Relaxed point defects in NdPdP (P63/mmc)

Each is one defect in a periodic cell, named by the atoms that it adds and removes. Nearby atoms may have rearranged, and its site needn't be the most stable one. Unless it was free, the lattice is the bulk crystal's, which may come from another functional.

One interstitial Cu atom (CuNd24P24Pd24), relaxed in r2SCAN with the lattice free:
73
Lattice="-4.2178 -7.3054 7.9445 -8.4356 0 -7.9445 4.2178 -7.3054 -7.9445" pbc="T T T"
Nd -4.33 -7.388 -11.884
Nd -6.302 -3.686 -11.944
Pd -4.225 -9.757 -9.953
P -6.354 -8.518 -9.963
Pd -2.107 -6.102 -10.046
P -2.109 -8.548 -9.881
Pd -6.338 -6.087 -9.931
P -4.224 -4.878 -9.881
Nd -6.325 -10.765 -8.023
Nd -4.182 -7.284 -7.975
Nd -0.046 -7.308 -7.975
Nd -2.094 -3.714 -7.975
Nd -6.327 -3.623 -7.947
Cu -6.325 -13.408 -7.247
P -8.416 -9.771 -6.014
P -4.236 -9.77 -5.997
P -0.026 -9.77 -6.01
Pd 2.062 -8.57 -5.968
Pd -6.329 -8.479 -5.968
Pd -2.132 -8.543 -5.979
P -6.324 -6.071 -6.01
P 2.133 -6.112 -5.997
Pd -8.437 -4.861 -5.988
Pd -4.209 -4.861 -5.979
Pd 0.019 -4.903 -5.979
P -8.429 -2.426 -6.014
P -4.219 -2.425 -5.997
Pd -8.384 -12.22 -5.925
Pd -4.267 -12.219 -5.925
P -2.107 -6.102 -5.929
Pd -6.324 -1.174 -5.925
P -6.325 -13.408 -5.114
Nd -2.136 -10.983 -4
Nd -8.49 -7.272 -4
Nd -4.218 -7.296 -4.008
Nd -0.018 -7.333 -4.008
Nd -2.086 -3.678 -4.008
Nd -6.32 -3.637 -4
Nd -6.327 -10.84 -3.939
Nd -4.1 -0.079 -3.939
P 0.005 -12.194 -2.126
P -10.541 -8.532 -2.126
P -8.439 -4.886 -2.126
Pd -2.101 -13.415 -2.009
Pd -4.197 -9.751 -1.987
Pd -0.02 -9.76 -2.024
Pd -8.431 -9.746 -2.009
P -6.294 -8.522 -2.019
P -2.108 -8.533 -2.039
Pd -6.319 -6.082 -2.024
Pd -2.107 -6.102 -2.005
P -4.212 -4.887 -2.039
P -0.002 -4.887 -2.039
Pd -4.223 -2.469 -1.987
Pd 0.016 -2.466 -2.024
P -2.11 -1.267 -2.019
P -4.206 -12.187 -1.937
Pd -10.543 -6.102 -1.8
Nd -8.254 -7.424 -0.079
Nd -0.179 -0.119 -0.079
Nd -2.068 -10.993 -0.003
Nd -4.197 -7.324 -0.027
Nd -0.004 -7.301 -0.027
Nd -6.362 -3.691 -0.003
Nd -2.121 -3.682 -0.027
P -4.189 -9.772 1.935
P -6.348 -6.11 1.93
P -2.107 -6.102 1.936
Pd -6.273 -8.563 1.977
Pd -2.085 -8.547 1.956
Pd -4.235 -4.899 1.956
Nd -4.147 -7.295 3.944
Nd -2.121 -3.74 3.944
